Relaxed structures from a DFT study of these cases:
- an inhibitor layer of butanethiol (bound by BuSH → C4H9S* + H*) on bare TiC(100)
- a full inhibitor layer of butanethiol (bound by BuSH → C4H9S* + H*) on bare TiC(100)

They can include metastable forms and reference structures, such as a clean host or a free molecule. Learned potentials proposed many of the starting structures, and made any amorphous part.

A slab (C60H20S2Ti52), relaxed in r2SCAN+rVV10 with the first 52 atoms held:
134
Lattice="11.0156 0 0 0 11.0156 0 0 0 27.5" pbc="T T F"
C 0 0 6
Ti 2.118 0.424 6
C 4.237 0.847 6
Ti 6.355 1.271 6
C 8.473 1.695 6
Ti 10.592 2.118 6
C 1.695 2.542 6
Ti 3.813 2.966 6
C 5.931 3.389 6
Ti 8.05 3.813 6
C 10.168 4.237 6
Ti 1.271 4.66 6
C 3.389 5.084 6
Ti 5.508 5.508 6
C 7.626 5.931 6
Ti 9.745 6.355 6
C 0.847 6.779 6
Ti 2.966 7.203 6
C 5.084 7.626 6
Ti 7.203 8.05 6
C 9.321 8.473 6
Ti 0.424 8.897 6
C 2.542 9.321 6
Ti 4.66 9.745 6
C 6.779 10.168 6
Ti 8.897 10.592 6
Ti 0 0 8.16
C 2.118 0.424 8.16
Ti 4.237 0.847 8.16
C 6.355 1.271 8.16
Ti 8.473 1.695 8.16
C 10.592 2.118 8.16
Ti 1.695 2.542 8.16
C 3.813 2.966 8.16
Ti 5.931 3.389 8.16
C 8.05 3.813 8.16
Ti 10.168 4.237 8.16
C 1.271 4.66 8.16
Ti 3.389 5.084 8.16
C 5.508 5.508 8.16
Ti 7.626 5.931 8.16
C 9.745 6.355 8.16
Ti 0.847 6.779 8.16
C 2.966 7.203 8.16
Ti 5.084 7.626 8.16
C 7.203 8.05 8.16
Ti 9.321 8.473 8.16
C 0.424 8.897 8.16
Ti 2.542 9.321 8.16
C 4.66 9.745 8.16
Ti 6.779 10.168 8.16
C 8.897 10.592 8.16
C 0.001 0.003 10.324
Ti 2.109 0.445 10.278
C 4.243 0.856 10.336
Ti 6.348 1.262 10.3
C 8.47 1.693 10.328
Ti 10.593 2.129 10.273
C 1.693 2.545 10.318
Ti 3.812 2.969 10.281
C 5.934 3.386 10.327
Ti 8.054 3.812 10.287
C 10.168 4.236 10.311
Ti 1.272 4.657 10.291
C 3.391 5.091 10.329
Ti 5.511 5.504 10.278
C 7.633 5.932 10.313
Ti 9.74 6.35 10.281
C 0.85 6.785 10.337
Ti 2.957 7.178 10.299
C 5.083 7.621 10.336
Ti 7.213 8.042 10.277
C 9.327 8.474 10.328
Ti 0.414 8.896 10.289
C 2.541 9.32 10.347
Ti 4.67 9.748 10.307
C 6.778 10.173 10.342
Ti 8.9 10.596 10.288
Ti 2.531 9.384 12.343
Ti 11.003 0.049 12.372
Ti 4.17 0.917 12.41
Ti 8.53 1.714 12.382
Ti 1.68 2.561 12.387
Ti 5.942 3.444 12.37
Ti 10.168 4.235 12.38
Ti 3.418 5.034 12.416
Ti 7.643 5.917 12.382
Ti 0.786 6.726 12.406
Ti 5.159 7.584 12.366
Ti 9.295 8.46 12.383
Ti 6.864 10.131 12.411
C 2.117 0.443 12.509
C 10.591 2.123 12.507
C 3.809 2.986 12.508
C 8.06 3.825 12.493
C 1.251 4.639 12.486
C 5.538 5.501 12.503
C 9.744 6.347 12.507
C 7.223 8.044 12.516
C 4.663 9.734 12.521
C 8.914 10.592 12.503
C 6.38 1.3 12.609
C 2.984 7.206 12.626
C 0.412 8.906 12.566
H 4.391 9.622 13.598
H 0.603 9.119 13.651
S 5.915 0.701 14.227
S 2.539 6.589 14.253
H 5.302 7.813 14.639
H 8.501 2.285 14.678
H 6.131 2.895 15.161
H 2.992 8.766 15.226
C 6.53 1.919 15.454
H 8.563 4.66 15.524
C 3.297 7.744 15.478
C 8.038 1.924 15.609
C 4.802 7.615 15.6
H 7.337 8.737 15.651
H 8.393 0.904 15.778
H 5.068 6.584 15.854
H 5.093 9.612 16.333
H 6.036 1.625 16.387
H 2.808 7.482 16.421
C 8.179 4.321 16.49
H 7.101 4.496 16.493
C 6.921 8.51 16.636
C 5.401 8.595 16.605
C 8.52 2.853 16.726
H 9.605 2.744 16.807
H 7.252 7.505 16.91
H 8.616 4.952 17.267
H 7.345 9.212 17.356
H 4.983 8.398 17.599
H 8.102 2.518 17.682
